Relaxed structures from a DFT study of interstitial Cu at the As core of the 30° Shockley partial in GaAs (F-43m)

They can include metastable forms and reference structures, such as a clean host or a free molecule. Learned potentials proposed many of the starting structures, and made any amorphous part.

The defect in the dipole's cell (As288CuGa288, charge +1), relaxed in r2SCAN:
577
Lattice="21.4436 -19.6645 0.9696 20.3312 19.6645 -0.8532 0 0 16.0337" pbc="T T T"
As 12.495 9.406 -0.361
Ga 28.728 10.248 -0.29
As 17.192 6.132 -0.187
As 24.153 6.129 -0.154
Ga 19.512 6.941 -0.154
Ga 26.46 6.948 -0.206
As 19.489 9.398 -0.168
As 26.43 9.401 -0.213
Ga 14.827 10.213 -0.236
Ga 21.806 10.213 -0.163
As 14.854 12.676 -0.207
Ga 24.126 13.494 -0.157
As 21.914 2.855 -0.073
Ga 17.251 3.676 -0.119
Ga 24.22 3.675 -0.098
As 21.813 12.671 -0.127
Ga 17.183 13.486 -0.136
As 24.167 15.951 -0.079
Ga 15.114 0.405 0.039
Ga 22.029 0.401 0.046
As 17.249 15.944 -0.046
Ga 19.578 16.776 -0.021
As 12.829 -0.428 0.117
Ga 26.864 -2.859 0.238
Ga 12.943 -2.882 0.271
As 29.297 -6.939 0.402
Ga 10.707 -6.187 0.446
As 10.672 -3.751 0.445
As 31.642 -3.589 0.396
Ga 31.624 -6.072 0.496
As 8.392 -6.979 0.591
Ga 6.144 -2.868 0.72
Ga 33.995 -2.812 0.861
As 6.245 -0.401 0.878
Ga 3.972 0.425 0.954
As 41.204 -0.424 1.114
Ga 38.92 0.413 1.173
As 4.227 2.879 1.205
As 34.16 -0.371 1.29
Ga 6.589 3.679 1.272
As 6.642 6.141 1.372
Ga 34.489 3.746 1.509
As 34.531 6.187 1.54
Ga 8.988 6.924 1.554
Ga 11.329 10.251 1.617
As 11.413 2.808 1.693
As 32.191 2.993 1.679
As 13.685 6.127 1.721
Ga 29.91 7.006 1.672
As 29.891 9.446 1.69
Ga 13.73 3.667 1.799
As 27.623 6.14 1.789
Ga 16.012 6.942 1.803
As 15.999 9.401 1.782
As 22.96 9.392 1.839
Ga 18.323 10.213 1.833
Ga 25.269 10.207 1.801
As 25.262 12.657 1.834
As 18.428 2.857 1.907
As 25.384 2.858 1.91
Ga 20.741 3.669 1.918
Ga 27.682 3.683 1.851
As 20.677 6.124 1.858
Ga 22.989 6.938 1.85
As 18.341 12.672 1.87
Ga 20.661 13.49 1.886
As 23.223 -0.418 2.046
As 30.044 -0.411 1.954
Ga 25.523 0.404 2.009
As 20.717 15.948 1.974
Ga 23.037 16.783 1.951
As 16.248 -0.413 2.085
Ga 11.694 0.395 2.142
Ga 18.553 0.405 2.053
As 18.728 -16.788 2.214
Ga 21.041 -15.956 2.178
As 21.047 -3.684 2.188
Ga 16.39 -2.865 2.206
Ga 23.359 -2.871 2.191
As 9.515 -0.596 2.22
As 21.11 -13.501 2.257
Ga 16.501 -12.668 2.314
Ga 23.432 -12.682 2.267
As 16.507 -10.218 2.335
As 23.455 -10.225 2.293
Ga 18.816 -9.404 2.292
Ga 25.781 -9.416 2.336
As 18.794 -6.951 2.272
As 25.772 -6.958 2.308
Ga 14.148 -6.143 2.342
Ga 21.106 -6.138 2.258
As 14.093 -3.69 2.285
As 28.054 -3.681 2.285
Ga 30.373 -2.824 2.322
Ga 28.097 -6.138 2.379
Ga 32.167 0.654 2.384
As 30.452 -10.261 2.484
Ga 11.87 -9.41 2.45
As 11.845 -6.961 2.462
As 32.792 -6.936 2.535
Ga 9.544 -2.977 2.512
Ga 7.233 -6.192 2.62
As 7.243 -3.754 2.69
Ga 35.132 -6.153 2.756
As 35.188 -3.694 2.845
Ga 37.541 -2.893 2.935
Ga 7.453 0.434 2.919
As 2.851 -0.416 2.965
Ga 0.561 0.42 3.032
As 37.781 -0.439 3.157
Ga 35.499 0.363 3.259
As 7.77 2.857 3.295
As 35.617 2.851 3.465
Ga 10.155 3.589 3.616
As 10.16 6.075 3.599
Ga 33.379 6.999 3.556
As 12.493 9.405 3.649
Ga 31.086 3.851 3.691
As 31.051 6.265 3.68
Ga 12.489 6.928 3.699
Ga 28.736 10.227 3.72
As 14.927 2.847 3.843
As 28.843 2.862 3.843
As 17.188 6.125 3.823
Ga 26.464 6.95 3.799
As 19.487 9.395 3.84
As 26.431 9.401 3.795
Ga 14.823 10.217 3.774
Ga 21.804 10.21 3.847
As 14.845 12.682 3.804
As 21.916 2.854 3.931
Ga 17.247 3.67 3.892
Ga 24.219 3.671 3.908
As 24.158 6.126 3.852
Ga 19.508 6.938 3.855
As 21.813 12.669 3.882
Ga 17.176 13.487 3.876
Ga 24.127 13.489 3.855
As 24.17 15.948 3.935
As 19.758 -0.416 4.049
Ga 22.055 0.401 4.035
Ga 28.917 0.38 3.979
As 17.235 15.946 3.973
Ga 19.563 16.776 3.989
As 26.632 -0.422 4.055
Ga 15.084 0.4 4.095
As 22.186 -16.782 4.176
Ga 17.576 -15.964 4.232
Ga 24.519 -15.954 4.184
As 17.573 -3.688 4.204
As 24.536 -3.691 4.218
Ga 19.876 -2.869 4.178
As 12.782 -0.435 4.209
As 17.644 -13.506 4.302
As 24.589 -13.497 4.272
Ga 19.954 -12.683 4.267
Ga 26.924 -12.687 4.336
As 19.972 -10.226 4.293
Ga 15.349 -9.408 4.347
Ga 22.289 -9.411 4.292
As 15.326 -6.96 4.328
As 22.272 -6.955 4.27
Ga 17.63 -6.14 4.274
Ga 24.593 -6.146 4.296
Ga 12.942 -2.885 4.302
Ga 26.854 -2.868 4.253
As 13.046 -10.228 4.424
As 26.954 -10.224 4.355
As 29.3 -6.935 4.41
As 31.658 -3.586 4.4
Ga 29.289 -9.41 4.461
Ga 10.69 -6.17 4.501
Ga 31.629 -6.07 4.501
As 10.66 -3.72 4.538
As 8.388 -6.993 4.605
Ga 6.156 -2.898 4.736
Ga 34.034 -2.849 4.854
As 6.324 -0.433 4.908
Ga 32.248 0.65 4.867
Ga 4.035 0.424 4.977
As 41.156 -0.422 5.128
Ga 38.866 0.415 5.207
As 4.236 2.881 5.216
As 34.37 -0.436 5.284
Ga 6.587 3.694 5.287
As 6.642 6.151 5.383
Ga 34.509 3.751 5.481
As 34.538 6.19 5.539
As 32.226 2.974 5.642
Ga 8.987 6.931 5.564
Ga 11.327 10.253 5.626
As 11.379 2.778 5.713
As 13.674 6.108 5.732
Ga 29.905 7.006 5.712
As 29.892 9.441 5.715
Ga 13.717 3.641 5.811
Ga 27.673 3.684 5.829
As 27.618 6.14 5.798
Ga 16.004 6.931 5.811
As 15.994 9.392 5.788
As 22.959 9.39 5.847
Ga 18.319 10.205 5.841
Ga 25.269 10.201 5.812
As 25.258 12.651 5.848
As 18.441 2.857 5.912
As 25.377 2.856 5.918
Ga 20.75 3.671 5.925
As 20.681 6.125 5.865
Ga 22.993 6.937 5.855
As 18.338 12.664 5.876
Ga 20.657 13.485 5.893
As 30.24 -0.353 5.951
Ga 18.61 0.407 6.042
Ga 25.487 0.401 6.043
As 20.71 15.943 5.976
Ga 23.025 16.78 5.955
As 16.328 -0.425 6.062
As 23.199 -0.422 6.065
As 18.716 -16.786 6.225
Ga 21.033 -15.955 6.188
As 21.045 -3.686 6.196
Ga 16.42 -2.878 6.207
Ga 23.356 -2.874 6.201
As 21.106 -13.499 6.266
Ga 16.507 -12.667 6.317
Ga 23.428 -12.678 6.275
As 16.509 -10.218 6.342
As 23.455 -10.22 6.301
Ga 18.817 -9.405 6.3
Ga 25.783 -9.409 6.348
As 18.794 -6.953 6.28
As 25.779 -6.948 6.317
Ga 14.17 -6.168 6.343
Ga 21.105 -6.14 6.266
As 14.132 -3.717 6.279
As 28.077 -3.66 6.29
Ga 30.402 -2.787 6.321
Ga 11.625 0.369 6.256
Ga 11.886 -9.461 6.445
As 11.881 -7.029 6.443
Ga 28.108 -6.123 6.386
As 30.45 -10.257 6.493
As 32.788 -6.934 6.546
Ga 7.232 -6.209 6.634
Ga 9.531 -3.014 6.628
As 7.226 -3.77 6.723
Ga 35.126 -6.152 6.774
As 35.171 -3.691 6.88
As 2.833 -0.416 6.944
Ga 37.519 -2.88 6.952
Ga 0.555 0.425 7.011
Ga 7.343 0.428 6.991
As 37.696 -0.418 7.202
As 9.518 -0.622 7.269
Ga 35.4 0.443 7.342
As 7.754 2.852 7.305
As 35.595 2.902 7.484
Ga 10.15 3.595 7.637
As 10.154 6.078 7.607
Ga 33.38 6.975 7.567
Ga 31.086 3.727 7.679
As 31.072 6.177 7.68
Ga 12.486 6.928 7.708
As 12.492 9.404 7.656
Ga 28.727 10.228 7.731
As 14.949 2.848 7.847
As 28.813 2.883 7.842
As 17.194 6.131 7.83
Ga 26.459 6.94 7.811
As 19.487 9.396 7.849
As 26.428 9.391 7.805
Ga 14.825 10.211 7.781
As 14.85 12.673 7.809
Ga 28.999 0.439 7.915
As 21.919 2.854 7.942
Ga 17.261 3.678 7.895
Ga 24.222 3.673 7.918
As 24.153 6.126 7.862
Ga 19.513 6.941 7.862
Ga 21.803 10.208 7.855
As 21.805 12.665 7.891
Ga 17.179 13.483 7.88
Ga 24.116 13.481 7.865
As 24.138 15.936 7.945
As 26.698 -0.41 8.034
As 17.24 15.942 7.969
Ga 19.566 16.776 7.993
As 12.97 -0.464 8.142
As 19.756 -0.417 8.07
Ga 15.216 0.408 8.058
Ga 22.047 0.4 8.057
As 22.184 -16.78 8.181
Ga 17.573 -15.956 8.246
Ga 24.516 -15.95 8.192
As 17.581 -3.693 8.218
As 24.543 -3.683 8.225
Ga 19.881 -2.87 8.19
As 17.64 -13.499 8.314
As 24.587 -13.495 8.279
Ga 19.952 -12.68 8.277
As 19.972 -10.223 8.303
Ga 22.289 -9.407 8.302
As 15.33 -6.972 8.342
As 22.275 -6.951 8.279
Ga 17.633 -6.146 8.285
Ga 24.596 -6.14 8.304
Ga 12.993 -2.926 8.294
Ga 26.863 -2.859 8.255
Ga 26.923 -12.69 8.35
As 13.045 -10.249 8.44
As 26.953 -10.226 8.366
Ga 15.348 -9.421 8.358
As 29.295 -6.936 8.42
As 31.641 -3.587 8.413
Ga 29.286 -9.41 8.471
Ga 10.736 -6.311 8.479
Ga 31.623 -6.07 8.513
As 10.762 -3.904 8.493
As 8.394 -7.004 8.614
Ga 6.107 -2.897 8.748
Ga 33.995 -2.811 8.877
As 6.137 -0.427 8.918
Ga 3.897 0.444 8.998
As 41.185 -0.424 9.119
Ga 38.905 0.416 9.184
As 4.218 2.887 9.23
As 34.16 -0.369 9.306
Ga 6.589 3.676 9.307
As 6.639 6.138 9.398
Ga 34.489 3.746 9.528
As 34.53 6.185 9.562
Ga 8.984 6.927 9.577
Ga 11.327 10.251 9.634
As 11.43 2.8 9.7
As 32.19 2.992 9.697
As 13.689 6.126 9.736
Ga 29.91 6.996 9.69
As 29.895 9.433 9.71
As 9.582 -0.632 9.817
Ga 13.746 3.667 9.813
As 27.622 6.135 9.807
Ga 16.015 6.943 9.819
As 15.998 9.401 9.798
Ga 25.273 10.208 9.818
As 18.442 2.859 9.922
As 25.383 2.857 9.928
Ga 20.75 3.674 9.933
Ga 27.681 3.679 9.869
As 20.682 6.127 9.874
Ga 22.993 6.94 9.867
As 22.963 9.394 9.855
Ga 18.322 10.211 9.85
As 18.334 12.669 9.887
As 25.267 12.659 9.85
Ga 20.653 13.486 9.904
As 30.042 -0.41 9.973
Ga 25.523 0.403 10.029
As 20.697 15.943 9.99
Ga 23.01 16.778 9.969
As 16.33 -0.421 10.09
As 23.223 -0.418 10.068
Ga 11.781 0.382 10.084
Ga 18.61 0.409 10.066
As 18.72 -16.786 10.23
Ga 21.032 -15.952 10.195
As 21.049 -3.684 10.208
Ga 16.428 -2.875 10.219
Ga 23.361 -2.871 10.21
As 21.105 -13.498 10.274
Ga 16.501 -12.67 10.333
Ga 23.427 -12.679 10.284
As 23.452 -10.222 10.311
Ga 18.816 -9.406 10.311
As 18.796 -6.953 10.293
As 25.77 -6.955 10.327
Ga 21.107 -6.138 10.276
As 14.143 -3.72 10.299
As 28.053 -3.679 10.303
Ga 30.372 -2.823 10.34
As 16.507 -10.22 10.357
Ga 25.778 -9.412 10.357
Ga 14.174 -6.171 10.355
Ga 28.096 -6.136 10.398
Ga 9.578 -3.027 10.438
Ga 32.167 0.653 10.403
As 30.449 -10.26 10.502
Ga 11.891 -9.472 10.468
As 11.89 -7.044 10.477
As 32.791 -6.936 10.552
Ga 7.241 -6.188 10.637
As 7.255 -3.744 10.703
Ga 35.131 -6.153 10.772
Ga 7.473 0.386 10.839
As 35.185 -3.693 10.862
Ga 37.538 -2.893 10.952
As 2.779 -0.421 10.98
Ga 0.508 0.427 11.048
As 37.778 -0.438 11.174
Ga 35.496 0.364 11.278
As 7.805 2.812 11.297
As 35.614 2.852 11.486
Ga 10.186 3.581 11.637
As 10.165 6.069 11.609
Ga 33.382 6.993 11.586
Ga 31.086 3.849 11.711
As 31.052 6.263 11.7
Ga 12.492 6.93 11.713
As 12.493 9.406 11.664
Ga 28.738 10.229 11.734
As 17.195 6.131 11.839
Ga 26.465 6.951 11.817
As 26.433 9.402 11.812
Ga 14.824 10.218 11.79
As 14.844 12.683 11.821
As 14.944 2.856 11.855
As 28.843 2.862 11.862
Ga 17.259 3.677 11.905
Ga 24.22 3.672 11.926
As 24.159 6.128 11.869
Ga 19.513 6.942 11.871
As 19.489 9.398 11.857
Ga 21.806 10.212 11.863
As 21.812 12.669 11.897
Ga 17.175 13.487 11.894
Ga 24.125 13.49 11.868
As 24.163 15.946 11.941
Ga 28.915 0.38 11.998
As 21.917 2.856 11.95
As 17.23 15.945 11.992
Ga 19.557 16.776 12.01
As 12.872 -0.439 12.133
As 19.763 -0.414 12.085
As 26.63 -0.421 12.076
Ga 15.144 0.408 12.057
Ga 22.059 0.403 12.063
As 22.174 -16.779 12.193
Ga 24.508 -15.947 12.206
As 17.58 -3.687 12.234
As 24.534 -3.689 12.239
Ga 19.881 -2.867 12.202
Ga 17.573 -15.962 12.251
As 17.642 -13.504 12.323
As 24.584 -13.493 12.29
Ga 19.952 -12.682 12.287
As 19.97 -10.225 12.314
Ga 22.287 -9.409 12.312
As 22.271 -6.954 12.291
Ga 17.634 -6.14 12.297
Ga 24.591 -6.144 12.316
Ga 12.97 -2.895 12.284
Ga 26.853 -2.867 12.273
Ga 26.922 -12.69 12.359
As 26.953 -10.226 12.374
Ga 15.351 -9.41 12.371
As 15.33 -6.961 12.359
As 29.299 -6.935 12.427
As 31.657 -3.586 12.418
As 13.051 -10.237 12.463
Ga 29.288 -9.41 12.48
Ga 10.715 -6.212 12.465
Ga 31.628 -6.07 12.519
As 10.704 -3.775 12.46
As 8.398 -6.992 12.616
Ga 6.14 -2.878 12.743
Ga 34.034 -2.85 12.873
As 6.262 -0.411 12.861
Ga 32.249 0.649 12.886
Ga 3.984 0.427 12.958
As 41.143 -0.422 13.157
Ga 38.855 0.415 13.232
As 4.232 2.878 13.226
As 34.371 -0.436 13.305
Ga 6.602 3.658 13.291
As 6.648 6.127 13.392
Ga 34.509 3.752 13.505
As 34.538 6.191 13.569
Ga 8.991 6.92 13.578
Ga 11.327 10.251 13.642
As 9.452 -0.573 13.661
As 11.422 2.799 13.716
As 32.227 2.974 13.661
As 13.687 6.126 13.745
Ga 29.905 7.013 13.73
As 29.892 9.45 13.732
Ga 13.735 3.665 13.824
Ga 27.673 3.687 13.848
As 27.619 6.143 13.816
Ga 16.013 6.943 13.826
As 16 9.401 13.804
Ga 25.273 10.21 13.826
As 18.437 2.859 13.932
As 25.377 2.858 13.937
Ga 20.747 3.672 13.944
As 20.682 6.127 13.883
Ga 22.994 6.94 13.873
As 22.963 9.395 13.863
Ga 18.324 10.211 13.858
As 18.342 12.668 13.892
As 25.267 12.662 13.858
Ga 20.661 13.488 13.909
As 30.241 -0.354 13.969
As 20.716 15.946 13.993
Ga 23.033 16.782 13.969
As 16.291 -0.414 14.089
As 23.195 -0.42 14.093
Ga 11.649 0.363 14.104
Ga 18.584 0.408 14.069
Ga 25.485 0.403 14.065
As 18.712 -16.787 14.244
Ga 21.028 -15.954 14.208
As 21.042 -3.684 14.222
Ga 16.406 -2.867 14.225
Ga 23.354 -2.872 14.223
As 21.104 -13.498 14.285
Ga 16.506 -12.664 14.34
Ga 23.426 -12.677 14.295
As 23.455 -10.22 14.319
Ga 18.816 -9.403 14.322
As 18.791 -6.95 14.306
As 25.78 -6.948 14.334
Ga 21.103 -6.138 14.288
As 14.112 -3.695 14.303
As 28.077 -3.66 14.307
Ga 30.402 -2.787 14.339
As 16.508 -10.215 14.368
Ga 25.783 -9.408 14.365
Ga 14.159 -6.148 14.362
Ga 28.108 -6.124 14.404
As 30.452 -10.265 14.508
Ga 11.88 -9.431 14.472
As 11.865 -6.992 14.467
Ga 9.535 -2.917 14.461
As 32.788 -6.936 14.563
Ga 7.239 -6.181 14.64
As 7.248 -3.74 14.712
Ga 35.127 -6.152 14.792
As 35.172 -3.692 14.898
Ga 7.459 0.419 14.909
Ga 37.52 -2.881 14.973
As 2.842 -0.416 14.957
Ga 0.562 0.423 15.034
As 37.698 -0.42 15.229
As 7.779 2.844 15.315
Ga 35.402 0.441 15.363
As 35.598 2.898 15.504
Ga 10.166 3.587 15.639
As 10.163 6.074 15.62
Ga 33.375 6.995 15.59
Ga 31.087 3.732 15.697
As 31.071 6.184 15.698
Ga 12.491 6.931 15.722
Ga 29 0.441 15.932
As 14.935 2.854 15.865
As 28.815 2.886 15.859
Cu 9.435 -0.659 15.963
As 19.729 -0.414 16.098
As 26.701 -0.409 16.051
As 22.189 -16.782 16.196
Ga 24.521 -15.953 16.205
As 17.56 -3.682 16.242
As 24.545 -3.684 16.243
Ga 19.865 -2.867 16.211
Ga 17.575 -15.958 16.266
As 17.642 -13.501 16.333
As 24.59 -13.497 16.294
Ga 19.953 -12.681 16.297
As 19.974 -10.224 16.321
Ga 22.29 -9.408 16.32
As 22.276 -6.952 16.297
Ga 17.62 -6.136 16.306
Ga 24.597 -6.14 16.321
Ga 26.929 -12.697 16.357
As 26.955 -10.232 16.378
Ga 15.34 -9.405 16.378
As 15.313 -6.953 16.366
As 13.034 -10.222 16.468
Ga 29.288 -9.414 16.485
